Relaxed surfaces of BiSbCu2Se2S2 (Pmn21)

Miller indices refer to the conventional cell with roughly a = 3.9 Å, b = 6.3 Å, c = 14.9 Å. A slab's termination, or an adsorbate's site, needn't be the most stable one. Unless it was free, the lattice is the bulk crystal's, which may come from another functional.

A (001) slab (2 Bi, 4 Cu, 4 S, 2 Sb and 4 Se atoms), relaxed in r2SCAN+D4 with the first 8 atoms held:
16
Lattice="3.9453 0 0 0 6.2523 0 0 0 27.0301" pbc="T T F"
Bi 1.973 0.144 10.742
Se 1.973 3.758 11.276
S 0 0.745 12.449
Cu 0 3.003 12.513
Cu 0 6.11 14.517
S 0 3.859 14.59
Se 1.973 0.724 15.672
Sb 1.973 3.258 16.211
S 1.973 2.467 7.232
Cu 1.973 0.343 7.739
Se 0 5.463 8.195
Sb 0 2.952 8.845
Bi 0 6.063 18.135
Se 0 2.448 18.662
Cu 1.973 3.553 19.195
S 1.973 5.638 19.854

A (001) slab (2 Bi, 4 Cu, 4 S, 2 Sb and 4 Se atoms), relaxed in r2SCAN+D4 with the first 8 atoms held:
16
Lattice="3.9453 0 0 0 6.2523 0 0 0 27.2169" pbc="T T F"
Cu 0 6.11 11.006
S 0 3.859 11.078
Se 1.973 0.724 12.161
Sb 1.973 3.258 12.699
Bi 0 6.108 14.517
Se 0 2.495 15.052
S 1.973 5.507 16.225
Cu 1.973 3.249 16.289
Bi 1.973 0.074 7.386
Se 1.973 3.763 7.745
S 0 0.829 8.978
Cu 0 3.1 8.957
Cu 1.973 0.034 18.338
S 1.973 2.305 18.317
Se 0 5.536 19.497
Sb 0 3.064 19.813

A (105) slab (10 Bi, 20 Cu, 20 S, 10 Sb and 20 Se atoms), relaxed in r2SCAN+D4 with the first 26 atoms held:
80
Lattice="6.2523 0 0 0 24.527 0 0 0 24.9909" pbc="T T F"
S 5.507 8.629 10.499
Cu 3.249 8.667 10.55
S 0.745 20.893 10.499
Cu 3.003 20.931 10.55
Se 2.495 6.346 10.727
Se 3.758 18.609 10.727
Se 5.529 12.131 11.919
Se 0.724 24.395 11.919
Cu 0.143 9.859 12.162
S 2.393 9.902 12.221
Cu 6.11 22.122 12.162
S 3.859 22.165 12.221
Sb 3.258 0.188 12.352
Sb 2.994 12.452 12.352
Bi 6.108 2.855 12.642
Bi 0.144 15.118 12.642
S 5.507 5.456 12.843
S 0.745 17.72 12.843
Cu 3.249 5.494 12.894
Cu 3.003 17.758 12.894
Se 2.495 3.172 13.072
Se 3.758 15.436 13.072
Se 5.529 8.958 14.263
Se 0.724 21.222 14.263
Cu 0.143 6.685 14.507
Cu 6.11 18.949 14.507
Se 0.737 6.171 7.096
Se 5.515 18.435 7.096
S 3.809 3.907 7.668
S 2.444 16.17 7.668
S 5.608 11.856 7.906
S 0.644 24.119 7.906
Cu 5.976 4.277 8.004
Sb 3.09 6.369 7.994
Bi 6.1 9.4 7.972
Cu 0.277 16.54 8.004
Sb 3.162 18.633 7.994
Bi 0.152 21.664 7.972
Se 2.501 9.446 8.34
Se 3.751 21.71 8.34
Cu 3.573 11.518 8.639
Cu 2.679 23.781 8.639
Se 0.733 2.902 9.624
Se 5.519 15.166 9.624
Cu 6.12 0.578 9.745
Cu 0.133 12.841 9.745
S 3.868 0.682 9.823
S 2.384 12.945 9.823
Sb 3.292 3.166 10.029
Sb 2.961 15.429 10.029
Bi 6.063 6.034 10.295
Bi 0.189 18.297 10.295
S 2.372 6.73 14.517
S 3.88 18.993 14.517
Sb 2.938 9.268 14.693
Sb 3.314 21.532 14.693
Bi 0.161 12.071 14.997
Bi 6.091 24.335 14.997
S 5.524 2.383 15.215
S 0.728 14.647 15.215
Se 2.508 0.138 15.304
Cu 3.285 2.474 15.25
Se 3.744 12.402 15.304
Cu 2.968 14.737 15.25
Cu 0.422 3.871 16.352
Cu 5.83 16.135 16.352
Se 5.523 5.872 16.688
Se 0.729 18.135 16.688
Cu 2.762 10.962 16.881
Cu 3.49 23.225 16.881
S 2.478 3.55 17.015
Sb 2.948 5.898 16.967
S 3.775 15.814 17.015
Sb 3.304 18.161 16.967
Bi 6.173 8.871 17.101
Bi 0.079 21.135 17.101
S 0.656 11.425 17.456
S 5.597 23.688 17.456
Se 3.72 9.125 17.944
Se 2.533 21.389 17.944

A (103) slab (8 Bi, 16 Cu, 16 S, 8 Sb and 16 Se atoms), relaxed in r2SCAN+D4 with the first 32 atoms held:
64
Lattice="6.2523 0 0 0 18.7755 0 0 0 24.9977" pbc="T T F"
S 0.745 7.688 10.293
Cu 3.003 7.738 10.333
Cu 3.249 17.125 10.333
S 5.507 17.076 10.293
Bi 0.144 5.119 10.748
Bi 6.108 14.507 10.748
Se 5.529 2.046 10.793
Se 0.724 11.434 10.793
Sb 2.994 2.464 11.133
Se 3.758 5.534 11.084
Sb 3.258 11.852 11.133
Se 2.495 14.922 11.084
Cu 6.11 9.294 11.597
S 3.859 9.35 11.642
Cu 0.143 18.682 11.597
S 2.393 18.738 11.642
S 0.745 5.201 13.355
Cu 3.003 5.251 13.395
Cu 3.249 14.638 13.395
S 5.507 14.589 13.355
Bi 0.144 2.632 13.81
Bi 6.108 12.02 13.81
Se 0.724 8.947 13.856
Se 5.529 18.335 13.856
Se 3.758 3.047 14.147
Se 2.495 12.435 14.147
Sb 3.258 9.365 14.196
Sb 2.994 18.753 14.196
Cu 6.11 6.807 14.659
S 3.859 6.863 14.705
Cu 0.143 16.195 14.659
S 2.393 16.251 14.705
S 5.624 0.907 7.09
S 0.628 10.295 7.09
Bi 0.162 7.906 7.671
Bi 6.091 17.294 7.671
Se 5.608 4.615 7.754
Se 0.644 14.003 7.754
Cu 3.583 0.798 7.882
Cu 2.669 10.185 7.882
Se 3.745 8.06 7.998
Se 2.507 17.448 7.998
Sb 3.227 5.084 8.371
Sb 3.025 14.472 8.371
Cu 0.15 2.435 8.531
Cu 6.102 11.823 8.531
S 2.411 2.498 8.665
S 3.842 11.886 8.665
S 0.714 2.632 16.38
Cu 2.966 2.72 16.432
S 5.538 12.02 16.38
Cu 3.286 12.108 16.432
Bi 6.148 0.005 16.662
Bi 0.105 9.393 16.662
Se 0.715 6.444 16.981
Se 5.537 15.832 16.981
Se 3.643 0.512 17.141
Cu 5.828 4.378 17.075
Se 2.609 9.9 17.141
Cu 0.425 13.765 17.075
Sb 3.296 6.585 17.254
Sb 2.956 15.973 17.254
S 3.761 4.304 17.787
S 2.492 13.692 17.787

A (012) slab (6 Bi, 12 Cu, 12 S, 6 Sb and 12 Se atoms), relaxed in r2SCAN+D4 with the first 18 atoms held:
48
Lattice="3.9453 0 0 0 19.204 0 0 0 28.1573" pbc="T T F"
Se 0 3.239 11.437
Se 1.973 19.095 11.975
Cu 0 17.666 12.208
Cu 1.973 8.224 12.395
Se 1.973 13.783 12.535
S 1.973 6.09 13.098
Bi 0 11.429 13.411
Bi 1.973 2.015 13.63
S 1.973 9.742 14.067
S 0 16.646 14.21
Sb 0 5.251 14.609
Sb 1.973 15.025 14.81
S 0 1.111 15.198
Se 0 12.742 15.762
Cu 0 18.167 15.871
Cu 1.973 8.75 16.088
Se 0 7.31 16.182
Se 1.973 3.963 16.72
Se 1.973 15.058 7.135
Se 1.973 9.805 7.84
Cu 0 14.06 7.923
S 1.973 1.906 8.318
Bi 0 7.675 8.542
Cu 1.973 3.984 8.72
Bi 1.973 17.024 8.854
S 1.973 5.978 9.396
S 0 12.548 9.483
Sb 0 1.137 9.855
Sb 1.973 10.93 10.113
S 0 16.273 10.474
Se 0 8.697 11.036
Cu 0 14.116 11.112
Cu 1.973 4.708 11.304
Cu 0 2.518 16.966
Cu 1.973 12.329 17.174
Se 1.973 17.834 17.284
S 1.973 10.164 17.793
Bi 0 15.571 18.13
Bi 1.973 6.092 18.418
S 0 1.239 18.839
S 1.973 13.869 18.836
Sb 0 9.438 19.311
Cu 0 3.228 19.537
Sb 1.973 18.847 19.723
S 0 5.284 20.036
Cu 1.973 12.308 20.337
Se 0 16.85 20.435
Se 0 11.251 21.042

A (102) slab (6 Bi, 12 Cu, 12 S, 6 Sb and 12 Se atoms), relaxed in r2SCAN+D4 with the first 18 atoms held:
48
Lattice="6.2523 0 0 0 16.5739 0 0 0 24.5102" pbc="T T F"
Se 3.758 6.739 10.341
Se 5.529 3.257 10.7
Cu 3.249 16.113 10.93
S 5.507 16.057 10.9
Sb 2.994 3.731 10.956
Bi 6.108 13.617 11.822
Cu 0.143 1.303 11.884
S 2.393 1.366 11.919
Se 2.495 14.086 12.076
Se 0.724 10.605 12.434
S 0.745 6.831 12.634
Cu 3.003 6.887 12.665
Sb 3.258 11.079 12.691
Bi 0.144 4.391 13.556
Cu 6.11 8.65 13.619
S 3.859 8.714 13.654
Se 3.758 4.86 13.811
Se 5.529 1.379 14.169
Se 5.645 5.269 7.23
S 5.643 1.443 7.267
Sb 3.263 5.653 7.805
Cu 3.601 1.524 8.054
Bi 6.081 15.776 8.292
Cu 0.113 3.248 8.38
S 2.39 3.318 8.466
Se 2.503 16.013 8.56
S 0.667 8.742 8.985
Se 0.625 12.546 8.971
Sb 2.989 13.223 9.504
Cu 2.675 8.821 9.849
Bi 0.247 6.436 9.934
Cu 6.078 10.499 10.055
S 3.828 10.646 10.274
S 5.495 14.073 14.35
Sb 2.886 1.757 14.571
Cu 3.252 14.261 14.556
Cu 0.406 15.895 14.653
Bi 0.098 11.511 15.101
S 2.425 16.108 15.448
Se 2.563 12.203 15.564
Se 0.693 8.662 15.983
S 0.742 4.784 16.154
Cu 3.011 4.888 16.153
Sb 3.27 8.895 16.196
Cu 5.824 6.611 16.461
Bi 6.133 2.356 16.773
S 3.747 6.75 17.14
Se 3.63 2.816 17.252
